Relaxed structures: P-62m TaN(10-11) on Pna21 MgSiN2(010)

2 cells of TaN(10-11) on 2 of MgSiN2(010), with [1-210] along [001]; the film is strained by −1.7% and −4.2% in the plane and +2.2% along its normal. The learned potential PET-MAD placed the film on the substrate, for up to three pairs of terminations. DFT then relaxed up to 6 Å on each side of the interface, with the rest of the substrate held and the rest of the film rigid, and the same atoms of each slab alone.

The interface (24 Mg, 78 N, 24 Si and 30 Ta atoms), relaxed in r2SCAN+rVV10:
156
Lattice="4.9739 0 0 0 10.5218 0 0 0 44.8" pbc="T T F"
N 2.893 2.103 6.781
N 2.893 7.364 6.781
Mg 4.916 2.171 6.938
Mg 4.916 7.432 6.938
N 0.722 0.272 7.177
N 0.722 5.533 7.177
Si 2.347 0.647 7.274
Si 2.347 5.908 7.274
N 3.202 4.99 8.404
N 3.202 10.251 8.404
Mg 2.475 3.116 8.515
Mg 2.475 8.377 8.515
Si 4.932 4.886 8.576
Si 4.932 10.147 8.576
N 0.377 3.203 8.758
N 0.377 8.464 8.758
N 0.383 0.575 9.997
N 0.383 5.836 9.997
Mg 2.491 0.452 10.239
Si 4.906 2.266 10.174
Mg 2.491 5.713 10.239
Si 4.906 7.527 10.174
N 3.179 2.385 10.368
N 3.179 7.646 10.368
N 0.697 2.888 11.602
N 0.697 8.149 11.602
Si 2.422 3 11.797
Mg 4.971 4.82 11.78
Si 2.422 8.261 11.797
Mg 4.971 10.081 11.78
N 2.87 4.688 11.989
N 2.87 9.949 11.989
N 2.87 2.057 13.209
N 2.87 7.318 13.209
Si 2.422 0.37 13.402
Mg 4.971 2.189 13.419
Si 2.422 5.631 13.402
Mg 4.971 7.45 13.419
N 0.694 0.257 13.595
N 0.694 5.518 13.595
N 3.18 5.004 14.827
N 3.18 10.265 14.827
Mg 2.485 3.072 15.002
Si 4.909 4.891 15.019
Mg 2.485 8.333 15.002
Si 4.909 10.152 15.019
N 0.383 3.204 15.212
N 0.383 8.464 15.212
N 0.383 0.573 16.432
N 0.383 5.834 16.432
Mg 2.485 0.441 16.642
Si 4.909 2.261 16.625
Mg 2.485 5.702 16.642
Si 4.909 7.522 16.625
N 3.18 2.373 16.817
N 3.18 7.634 16.817
N 0.694 2.888 18.05
N 0.694 8.148 18.05
Si 2.422 3 18.242
Mg 4.971 4.82 18.225
Si 2.422 8.261 18.242
Mg 4.971 10.081 18.225
N 2.87 4.688 18.435
N 2.87 9.949 18.435
N 2.87 2.057 19.655
N 2.87 7.318 19.655
Si 2.421 5.613 19.84
Mg 4.96 7.442 19.846
Si 2.426 0.387 19.867
Mg 0.006 2.206 19.875
N 0.693 5.501 20.01
N 0.697 0.285 20.063
N 3.189 4.903 21.218
N 3.173 10.357 21.344
Si 4.914 4.849 21.424
Mg 2.433 8.393 21.396
Mg 2.529 2.974 21.506
Si 4.912 10.227 21.509
N 0.323 8.52 21.598
N 0.414 3.18 21.7
N 0.386 5.851 22.75
Si 4.809 7.494 22.922
N 0.435 0.63 22.983
Mg 2.473 5.588 22.993
N 3.079 7.486 23.096
Si 0.026 2.356 23.204
Mg 2.539 0.434 23.287
N 3.271 2.396 23.442
N 0.54 8.026 24.352
N 0.837 3.29 24.502
Si 2.227 8.056 24.465
Mg 0.153 5.318 24.697
Mg 4.958 9.984 24.672
Si 2.592 3.235 24.785
N 3.03 4.907 24.906
N 2.905 9.589 24.862
N 2.344 7.203 26.071
N 4.78 1.51 26.295
Ta 0.741 3.239 26.693
Ta 3.232 8.869 26.793
N 0.232 5.402 26.935
Ta 3.193 5.504 26.923
Ta 0.757 0.206 27.368
N 2.715 0.218 27.365
Ta 3.247 2.159 27.529
Ta 0.765 7.453 27.508
N 2.297 4.046 28.03
N 4.739 9.222 28.256
N 4.76 3.196 28.633
N 2.248 8.461 28.678
Ta 0.75 4.988 29.127
Ta 3.233 10.251 29.309
N 0.243 6.972 29.611
Ta 3.229 6.999 29.623
Ta 0.736 1.751 29.678
N 2.73 1.753 29.668
Ta 3.244 3.747 30.006
Ta 0.747 8.975 30.086
N 2.269 5.527 30.584
N 4.763 0.267 30.669
N 4.761 4.725 31.118
N 2.261 10 31.178
Ta 3.242 1.275 31.724
Ta 0.757 6.511 31.695
Ta 0.74 3.265 32.132
N 2.732 3.267 32.129
N 0.245 8.527 32.129
Ta 3.227 8.526 32.132
Ta 0.751 0.014 32.542
Ta 3.238 5.274 32.542
N 4.766 1.8 33.118
N 2.279 7.061 33.118
N 2.279 1.004 33.636
N 4.766 6.265 33.636
Ta 3.242 2.791 34.213
Ta 0.755 8.051 34.213
Ta 0.741 4.815 34.647
N 2.727 4.791 34.626
N 0.24 10.052 34.626
Ta 3.228 10.076 34.647
Ta 0.751 1.527 35.033
Ta 3.238 6.788 35.033
N 4.771 3.315 35.607
N 2.284 8.576 35.607
N 2.293 2.499 36.107
N 4.779 7.76 36.107
Ta 3.225 4.389 36.712
Ta 0.738 9.65 36.712
Ta 3.202 0.97 37.133
Ta 0.716 6.231 37.133
N 0.214 1.107 37.212
N 2.701 6.368 37.212
Ta 0.739 3.112 37.414
Ta 3.225 8.373 37.414
N 4.8 4.736 38.051
N 2.313 9.997 38.051

The strained slab of P-62m TaN(10-11) alone (30 N and 30 Ta atoms), relaxed in r2SCAN+rVV10:
60
Lattice="4.9739 0 0 0 10.5218 0 0 0 25.6" pbc="T T F"
N 4.798 1.73 6.906
N 2.311 6.991 6.906
Ta 0.736 3.353 7.496
Ta 3.223 8.614 7.496
N 2.718 0.132 7.789
Ta 0.729 0.235 7.84
N 0.232 5.393 7.789
Ta 3.216 5.496 7.84
Ta 3.225 2.121 8.203
Ta 0.738 7.382 8.203
N 2.289 3.99 8.848
N 4.776 9.251 8.848
N 4.763 3.161 9.327
N 2.276 8.422 9.327
Ta 0.758 4.962 9.893
Ta 3.245 10.223 9.893
Ta 0.755 1.7 10.311
N 2.745 1.704 10.316
N 0.258 6.965 10.316
Ta 3.242 6.961 10.311
Ta 3.248 3.697 10.725
Ta 0.761 8.958 10.725
N 4.769 0.227 11.299
N 2.282 5.488 11.299
N 4.766 4.699 11.816
N 2.279 9.959 11.816
Ta 3.254 1.228 12.381
Ta 0.767 6.489 12.381
Ta 0.751 3.23 12.802
N 2.742 3.232 12.799
N 0.255 8.493 12.799
Ta 3.238 8.491 12.802
Ta 3.248 5.24 13.212
Ta 0.761 10.501 13.212
N 4.777 1.766 13.788
N 2.29 7.026 13.788
N 2.289 0.97 14.306
N 4.776 6.231 14.306
Ta 3.253 2.756 14.884
Ta 0.766 8.017 14.884
Ta 0.751 4.78 15.317
N 2.737 4.756 15.296
N 0.25 10.017 15.296
Ta 3.238 10.041 15.317
Ta 0.762 1.493 15.704
Ta 3.249 6.754 15.704
N 4.782 3.28 16.277
N 2.295 8.541 16.277
N 2.303 2.465 16.777
N 4.79 7.725 16.777
Ta 3.236 4.354 17.382
Ta 0.749 9.615 17.382
Ta 3.213 0.935 17.803
Ta 0.726 6.196 17.803
N 0.224 1.072 17.882
N 2.711 6.333 17.882
Ta 0.749 3.077 18.084
Ta 3.236 8.338 18.084
N 4.811 4.701 18.721
N 2.324 9.962 18.721

The interface (24 Mg, 78 N, 24 Si and 30 Ta atoms), relaxed in r2SCAN+rVV10:
156
Lattice="4.9739 0 0 0 10.5218 0 0 0 44.8" pbc="T T F"
N 0.668 2.891 6.739
N 0.668 8.152 6.739
Mg 4.923 4.757 6.895
Mg 4.923 10.018 6.895
Si 2.206 3.144 7.219
N 2.91 4.677 7.161
Si 2.206 8.405 7.219
N 2.91 9.938 7.161
N 2.884 2.048 8.343
N 2.884 7.309 8.343
Si 2.416 0.367 8.528
Mg 4.939 2.175 8.511
Si 2.416 5.628 8.528
Mg 4.939 7.436 8.511
N 0.69 0.256 8.714
N 0.69 5.516 8.714
N 3.176 5.019 9.967
N 3.176 10.279 9.967
Si 4.907 4.893 10.147
Si 4.907 10.154 10.147
Mg 2.484 3.079 10.166
Mg 2.484 8.339 10.166
N 0.373 3.203 10.341
N 0.373 8.464 10.341
N 0.381 0.576 11.56
N 0.381 5.836 11.56
Mg 2.485 0.441 11.774
Si 4.909 2.261 11.757
Mg 2.485 5.702 11.774
Si 4.909 7.522 11.757
N 3.18 2.373 11.95
N 3.18 7.634 11.95
N 0.694 2.888 13.182
N 0.694 8.148 13.182
Si 2.422 3 13.375
Mg 4.971 4.82 13.358
Si 2.422 8.261 13.375
Mg 4.971 10.081 13.358
N 2.87 4.688 13.567
N 2.87 9.949 13.567
N 2.87 2.057 14.787
N 2.87 7.318 14.787
Si 2.422 0.37 14.98
Mg 4.971 2.189 14.997
Si 2.422 5.631 14.98
Mg 4.971 7.45 14.997
N 0.694 0.257 15.172
N 0.694 5.518 15.172
N 3.18 5.004 16.405
N 3.18 10.265 16.405
Mg 2.485 3.072 16.58
Si 4.909 4.891 16.597
Mg 2.485 8.333 16.58
Si 4.909 10.152 16.597
N 0.383 3.204 16.79
N 0.383 8.464 16.79
N 0.383 0.573 18.01
N 0.383 5.834 18.01
Mg 2.485 0.441 18.22
Si 4.909 2.261 18.203
Mg 2.485 5.702 18.22
Si 4.909 7.522 18.203
N 3.18 2.373 18.395
N 3.18 7.634 18.395
N 0.694 2.888 19.628
N 0.694 8.148 19.628
Mg 4.938 10.062 19.733
Si 2.422 3.002 19.843
Mg 0.015 4.827 19.842
Si 2.422 8.259 19.811
N 2.864 9.946 19.957
N 2.875 4.688 20.068
N 2.891 7.307 21.22
Si 2.378 0.365 21.349
N 2.839 2.07 21.282
Mg 0.005 7.456 21.43
N 0.651 0.26 21.467
Mg 4.969 2.217 21.471
Si 2.446 5.63 21.494
N 0.714 5.54 21.694
N 3.132 10.18 22.721
Si 4.852 10.184 22.886
N 3.204 5.061 22.977
Mg 2.468 8.268 22.983
Mg 2.47 3.078 23.204
Si 4.948 4.981 23.164
N 0.427 8.55 23.185
N 0.325 3.281 23.304
N 0.336 0.636 24.157
Mg 2.272 0.296 24.418
N 0.582 6.066 24.505
Si 4.852 2.17 24.608
Si 4.939 7.682 24.588
N 3.228 7.716 24.792
Mg 2.638 5.729 24.881
N 3.125 2.056 25.172
N 4.195 4.702 26.238
N 2.023 10.066 26.265
Ta 2.979 8.383 26.66
Ta 0.366 3.195 26.847
Ta 2.946 1.123 27.043
Ta 0.348 6.254 26.965
N 4.913 1.128 27.201
N 2.318 6.415 27.169
Ta 0.458 9.667 27.533
Ta 2.818 4.454 27.653
N 1.951 2.577 28.128
N 4.465 7.77 28.082
N 4.375 3.362 28.711
N 1.938 8.634 28.65
Ta 0.402 1.571 29.236
Ta 2.884 6.865 29.22
N 4.87 10.083 29.643
Ta 0.366 4.838 29.682
N 2.354 4.853 29.696
Ta 2.88 10.082 29.664
Ta 0.408 8.086 30.033
Ta 2.883 2.831 30.069
N 1.921 1.032 30.641
N 4.398 6.316 30.637
N 4.401 1.831 31.161
N 1.91 7.105 31.156
Ta 0.401 0.04 31.719
Ta 2.883 5.318 31.722
Ta 0.382 3.309 32.139
N 2.373 3.307 32.136
Ta 2.868 8.57 32.139
N 4.86 8.568 32.136
Ta 2.879 1.299 32.55
Ta 0.392 6.56 32.55
N 4.407 4.773 33.126
N 1.921 10.034 33.126
N 4.407 0.308 33.644
N 1.92 5.569 33.644
Ta 2.883 3.783 34.221
Ta 0.397 9.044 34.221
N 2.368 1.783 34.634
N 4.855 7.044 34.634
Ta 0.382 1.758 34.654
Ta 2.869 7.019 34.654
Ta 0.393 5.046 35.041
Ta 2.879 10.307 35.041
N 4.412 3.259 35.615
N 1.925 8.52 35.615
N 1.934 4.074 36.114
N 4.421 9.335 36.114
Ta 2.866 2.185 36.72
Ta 0.379 7.445 36.72
Ta 0.357 0.343 37.141
Ta 2.844 5.604 37.141
N 2.342 0.206 37.22
N 4.829 5.467 37.22
Ta 0.38 3.462 37.422
Ta 2.867 8.723 37.422
N 4.441 1.838 38.058
N 1.954 7.098 38.058
